Relaxed structures: I4/mmm TiH2(101) on Fddd TiSi2(010)

7 cells of TiH2(101) on 3 of TiSi2(010), with [3-1-3] along [30-1]; the film is strained by +3.7% and +0.2% in the plane and −2.1% along its normal. The learned potential PET-MAD placed the film on the substrate, for up to three pairs of terminations. DFT then relaxed up to 6 Å on each side of the interface, with the rest of the substrate held and the rest of the film rigid, and the same atoms of each slab alone.

The interface (56 H, 36 Si and 46 Ti atoms), relaxed in r2SCAN+rVV10:
138
Lattice="7.1659 4.2541 0 -7.1659 4.2541 0 0 0 34.56" pbc="T T F"
Si -1.204 2.115 6.647
Si -3.593 6.37 6.647
Si 1.184 6.37 6.647
Ti -7.161 4.252 7.18
Ti -2.383 4.252 7.18
Ti 2.394 4.252 7.18
Si -3.583 2.13 7.922
Si 1.194 2.13 7.922
Si -1.194 6.384 7.922
Si -4.775 4.255 8.326
Si 0.002 4.255 8.326
Si 4.779 4.255 8.326
Ti -1.197 2.128 9.254
Ti 3.581 2.128 9.254
Ti 1.192 6.383 9.254
Si -0.001 0.001 9.937
Si -2.389 4.255 9.937
Si 2.388 4.255 9.937
Si 1.191 2.126 10.494
Si -1.198 6.38 10.494
Si 3.579 6.38 10.494
Ti -4.777 4.255 11.227
Ti 0 4.255 11.227
Ti 4.777 4.255 11.227
Si -1.194 2.127 11.952
Si 3.583 2.127 11.952
Si 1.194 6.381 11.952
Si 0 0 12.573
Si -2.389 4.254 12.573
Si 2.389 4.254 12.573
Ti 1.189 2.136 13.314
Ti -1.199 6.39 13.317
Ti 3.583 6.374 13.341
Si -0.009 4.246 14.002
Si -4.779 4.257 14.001
Si 4.779 4.268 14.038
Si -1.202 2.134 14.609
Si 3.577 2.164 14.589
Si 1.2 6.362 14.605
Ti -2.416 4.274 15.312
Ti 0 8.498 15.277
Ti 2.391 4.265 15.451
Si 1.248 2.006 15.984
Si -1.312 6.508 16.048
Si -3.487 2.087 16.155
Si -4.745 4.181 16.54
Si -0.287 4.474 16.549
Si 4.849 4.283 16.907
Ti -1.067 2.188 17.423
Ti 3.511 2.194 17.396
Ti 1.237 6.263 17.378
Si -6.931 4.304 17.793
Si 1.291 3.499 17.875
Si -2.512 4.208 17.968
H 2.761 6.137 18.995
H 0.091 6.436 18.951
H -1.24 1.413 19.178
H 3.921 2.926 19.157
H -5.115 4.965 19.283
Ti 5.592 3.754 19.615
Ti -0.341 4.712 19.675
Ti 0.642 1.83 19.784
Ti 2.597 4.28 19.845
Ti 1.5 7.434 19.813
Ti -2.595 2.506 19.892
Ti -3.405 5.415 20.002
H -1.669 6.166 20.341
H -0.799 2.924 20.424
H -7.018 4.327 20.433
H 4.312 4.92 20.372
H 1.278 5.583 20.43
H 2.409 2.407 20.487
H 0.955 3.611 20.454
H -3.96 3.656 20.474
H -2.083 4.22 20.549
H 5.762 3.707 21.62
H 0.664 1.847 21.72
H 2.713 4.279 21.726
H -0.339 4.904 21.653
H 1.65 7.344 21.735
H -2.424 2.458 21.764
H -3.406 5.523 21.846
Ti -6.867 4.304 22.324
Ti 4.428 4.899 22.33
Ti 1.359 5.536 22.319
Ti -1.661 6.154 22.321
Ti 2.381 2.468 22.377
Ti -0.682 3.073 22.352
Ti -3.787 3.687 22.394
H -1.015 1.286 22.898
H 4.139 3.107 22.904
H 1.048 3.726 22.908
H -2.003 4.339 22.915
H -5.119 4.928 22.912
H 3.093 6.134 22.912
H 0.037 6.767 22.896
H 2.552 2.538 24.218
H -0.519 3.145 24.218
H -3.59 3.753 24.218
H -6.662 4.361 24.218
H 4.599 4.968 24.218
H 1.528 5.576 24.218
H -1.543 6.184 24.218
Ti -0.846 1.34 24.788
Ti 4.273 3.163 24.788
Ti 1.201 3.771 24.788
Ti -1.87 4.379 24.788
Ti -4.941 4.987 24.788
Ti 3.249 6.202 24.788
Ti 0.178 6.81 24.788
H 0.881 1.964 25.397
H -2.19 2.572 25.397
H -5.261 3.18 25.397
H 6 3.788 25.397
H 2.928 4.395 25.397
H -0.142 5.003 25.397
H -3.214 5.611 25.397
H -0.771 1.371 26.688
H 4.348 3.194 26.688
H 1.277 3.802 26.688
H -1.795 4.41 26.688
H -4.866 5.018 26.688
H 3.324 6.233 26.688
H 0.253 6.841 26.688
Ti 0.954 1.998 27.235
Ti -2.118 2.605 27.235
Ti -5.189 3.213 27.235
Ti 6.072 3.821 27.235
Ti 3.001 4.429 27.235
Ti -0.07 5.036 27.235
Ti -3.141 5.644 27.235
H 2.661 2.61 27.998
H -0.41 3.217 27.998
H -3.482 3.825 27.998
H -6.553 4.433 27.998
H 4.708 5.04 27.998
H 1.637 5.648 27.998
H -1.434 6.256 27.998

The strained slab of I4/mmm TiH2(101) alone (56 H and 28 Ti atoms), relaxed in r2SCAN+rVV10:
84
Lattice="7.1659 4.2541 0 -7.1659 4.2541 0 0 0 22.4" pbc="T T F"
H -1.359 1.092 6.699
H 3.759 2.915 6.699
H 0.688 3.523 6.699
H -2.383 4.131 6.699
H -5.454 4.739 6.699
H 2.736 5.954 6.699
H -0.336 6.562 6.699
Ti 0.347 1.703 7.52
Ti -2.724 2.31 7.52
Ti 5.466 3.526 7.52
Ti 2.394 4.134 7.52
Ti -0.677 4.741 7.52
Ti -3.748 5.349 7.52
Ti 1.371 7.172 7.52
H 2.086 2.335 8.052
H -0.986 2.943 8.052
H -4.057 3.551 8.052
H 4.133 4.766 8.052
H 1.062 5.374 8.052
H -2.009 5.982 8.052
H 0.038 8.413 8.052
H 0.492 1.792 9.365
H -2.579 2.4 9.365
H 5.611 3.615 9.365
H 2.539 4.223 9.365
H -0.532 4.831 9.365
H -3.603 5.439 9.365
H 1.516 7.262 9.365
Ti 2.229 2.427 9.995
Ti -0.842 3.034 9.995
Ti -3.914 3.642 9.995
Ti -6.985 4.25 9.995
Ti 4.276 4.857 9.995
Ti 1.205 5.465 9.995
Ti -1.866 6.073 9.995
H -1.153 1.236 10.554
H 3.965 3.059 10.554
H 0.894 3.667 10.554
H -2.177 4.274 10.554
H -5.248 4.882 10.554
H 2.941 6.097 10.554
H -0.13 6.705 10.554
H 2.406 2.532 11.853
H -0.665 3.139 11.853
H -3.736 3.747 11.853
H -6.807 4.355 11.853
H 4.454 4.963 11.853
H 1.383 5.57 11.853
H -1.688 6.178 11.853
Ti -0.991 1.335 12.423
Ti 4.127 3.158 12.423
Ti 1.056 3.765 12.423
Ti -2.015 4.373 12.423
Ti -5.086 4.981 12.423
Ti 3.103 6.196 12.423
Ti 0.032 6.804 12.423
H 0.736 1.959 13.032
H -2.335 2.566 13.032
H 5.854 3.782 13.032
H 2.783 4.39 13.032
H -0.288 4.997 13.032
H -3.359 5.605 13.032
H 1.759 7.428 13.032
H -0.916 1.365 14.324
H 4.202 3.189 14.324
H 1.131 3.796 14.324
H -1.94 4.404 14.324
H -5.011 5.012 14.324
H 3.179 6.227 14.324
H 0.107 6.835 14.324
Ti 0.808 1.992 14.87
Ti -2.263 2.6 14.87
Ti -5.334 3.208 14.87
Ti 5.926 3.815 14.87
Ti 2.855 4.423 14.87
Ti -0.216 5.031 14.87
Ti -3.287 5.638 14.87
H 2.515 2.604 15.633
H -0.556 3.212 15.633
H -3.627 3.819 15.633
H -6.698 4.427 15.633
H 4.562 5.035 15.633
H 1.491 5.642 15.633
H -1.58 6.25 15.633
